Relaxed structures: R-3m B(01-12) on R-3c Al2O3(01-12)

1 cell of B(01-12) on 1 of Al2O3(01-12), with [2-1-10] along [2-1-10]; the film is strained by +1.5% and −3.0% in the plane and +0.4% along its normal. The learned potential PET-MAD placed the film on the substrate, for up to three pairs of terminations. DFT then relaxed up to 6 Å on each side of the interface, with the rest of the substrate held and the rest of the film rigid, and the same atoms of each slab alone.

The interface (Al20B60O30), relaxed in r2SCAN+rVV10:
110
Lattice="4.7491 0 0 0 5.1145 0 0 0 48" pbc="T T F"
O 3.141 1.017 6.931
O 3.983 3.575 6.933
Al 4.614 0.123 7.34
Al 2.51 2.68 7.34
O 0.93 1.597 7.846
O 1.445 4.154 7.846
Al 2.357 0.474 8.621
Al 0.019 3.032 8.622
O 3.11 2.291 9.07
O 4.014 4.849 9.071
O 1.638 0.562 10.347
O 0.736 3.118 10.348
Al 2.376 2.348 10.733
Al 4.748 4.905 10.734
O 3.829 1.233 11.441
O 3.295 3.791 11.441
Al 2.375 0.119 12.149
Al 0 2.676 12.149
O 1.647 1.909 12.504
O 0.727 4.466 12.504
O 3.102 0.206 13.85
O 4.022 2.763 13.85
Al 2.375 1.996 14.205
Al 0 4.553 14.205
O 0.92 0.881 14.913
O 1.454 3.438 14.913
Al 0 2.323 15.621
Al 2.375 4.881 15.621
O 3.102 1.556 15.976
O 4.022 4.114 15.976
O 0.727 2.411 17.322
O 1.647 4.968 17.322
Al 2.375 1.643 17.677
Al 0 4.201 17.677
O 3.833 0.528 18.389
O 3.296 3.086 18.393
Al 0 1.967 19.102
Al 2.374 4.533 19.096
O 0.735 3.746 19.45
O 1.655 1.215 19.45
O 4.029 2.062 20.826
O 3.108 4.629 20.793
Al 4.736 3.829 21.134
Al 2.388 1.304 21.154
O 0.939 0.142 21.773
O 1.461 2.727 21.934
Al 2.331 4.219 22.549
Al 0.106 1.575 22.7
O 4.006 3.448 22.895
O 3.027 0.831 23.002
B 4.243 4.075 24.219
B 3.383 0.474 24.459
B 0.347 0.558 24.508
B 0.954 4.109 25.172
B 2.734 4.103 25.182
B 4.202 3.123 25.634
B 4.176 1.457 25.701
B 0.859 0.487 26.172
B 2.762 0.493 26.162
B 0.304 4.027 26.853
B 3.345 4.035 26.853
B 4.186 0.455 27.197
B 1.814 1.502 27.644
B 0.96 3.045 28.019
B 2.673 3.043 28.013
B 0.396 1.473 28.672
B 3.238 1.473 28.67
B 1.819 0.475 29.124
B 1.817 3.906 29.259
B 0.399 2.936 29.707
B 3.235 2.937 29.705
B 0.958 1.339 30.37
B 2.677 1.343 30.371
B 1.817 2.856 30.74
B 4.19 3.938 31.17
B 0.303 0.338 31.534
B 3.333 0.342 31.534
B 0.861 3.86 32.198
B 2.774 3.861 32.201
B 4.193 2.891 32.648
B 4.191 1.208 32.782
B 0.861 0.238 33.229
B 2.774 0.238 33.231
B 0.302 3.759 33.895
B 3.333 3.755 33.894
B 4.192 0.157 34.264
B 1.816 1.24 34.694
B 0.958 2.758 35.058
B 2.678 2.754 35.058
B 0.399 1.163 35.725
B 3.236 1.161 35.722
B 1.819 0.192 36.172
B 1.817 3.623 36.306
B 0.399 2.653 36.755
B 3.235 2.654 36.752
B 0.958 1.047 37.41
B 2.677 1.048 37.408
B 1.817 2.567 37.783
B 4.191 3.637 38.202
B 0.293 0.04 38.569
B 3.339 0.04 38.566
B 0.882 3.577 39.2
B 2.751 3.575 39.197
B 4.193 2.588 39.705
B 4.188 0.954 39.8
B 2.673 5.106 40.247
B 0.955 5.107 40.25
B 0.243 3.628 40.789
B 3.383 3.627 40.788
B 4.188 4.992 41.144

The strained slab of R-3m B(01-12) alone (B60), relaxed in r2SCAN+rVV10:
60
Lattice="4.7491 0 0 0 5.1145 0 0 0 30.24" pbc="T T F"
B 4.214 4.173 6.669
B 0.26 0.402 6.996
B 3.418 0.402 6.997
B 0.975 4.038 7.575
B 2.704 4.037 7.576
B 4.215 3.081 8.007
B 4.214 1.438 8.106
B 0.901 0.455 8.606
B 2.778 0.454 8.607
B 0.311 3.995 9.254
B 3.37 3.994 9.254
B 4.214 0.412 9.615
B 1.839 1.47 10.049
B 0.982 3.008 10.417
B 2.697 3.007 10.416
B 0.42 1.432 11.073
B 3.259 1.433 11.073
B 1.841 0.436 11.526
B 1.839 3.868 11.66
B 0.421 2.898 12.109
B 3.257 2.899 12.106
B 0.98 1.301 12.772
B 2.699 1.305 12.773
B 1.839 2.818 13.141
B 4.212 3.9 13.571
B 0.325 0.3 13.935
B 3.355 0.304 13.935
B 0.883 3.821 14.6
B 2.795 3.823 14.603
B 4.215 2.852 15.05
B 4.213 1.169 15.184
B 0.883 0.2 15.63
B 2.796 0.199 15.633
B 0.324 3.72 16.297
B 3.355 3.716 16.296
B 4.214 0.119 16.665
B 1.838 1.201 17.095
B 0.98 2.72 17.459
B 2.7 2.716 17.459
B 0.421 1.124 18.127
B 3.258 1.123 18.124
B 1.841 0.153 18.573
B 1.839 3.585 18.708
B 0.421 2.615 19.157
B 3.257 2.616 19.154
B 0.98 1.009 19.811
B 2.699 1.009 19.809
B 1.839 2.529 20.185
B 4.213 3.599 20.603
B 0.315 0.002 20.97
B 3.361 0.001 20.968
B 0.904 3.538 21.602
B 2.773 3.536 21.599
B 4.215 2.55 22.106
B 4.21 0.916 22.201
B 2.695 5.067 22.648
B 0.976 5.068 22.652
B 0.265 3.59 23.191
B 3.405 3.588 23.189
B 4.21 4.953 23.546
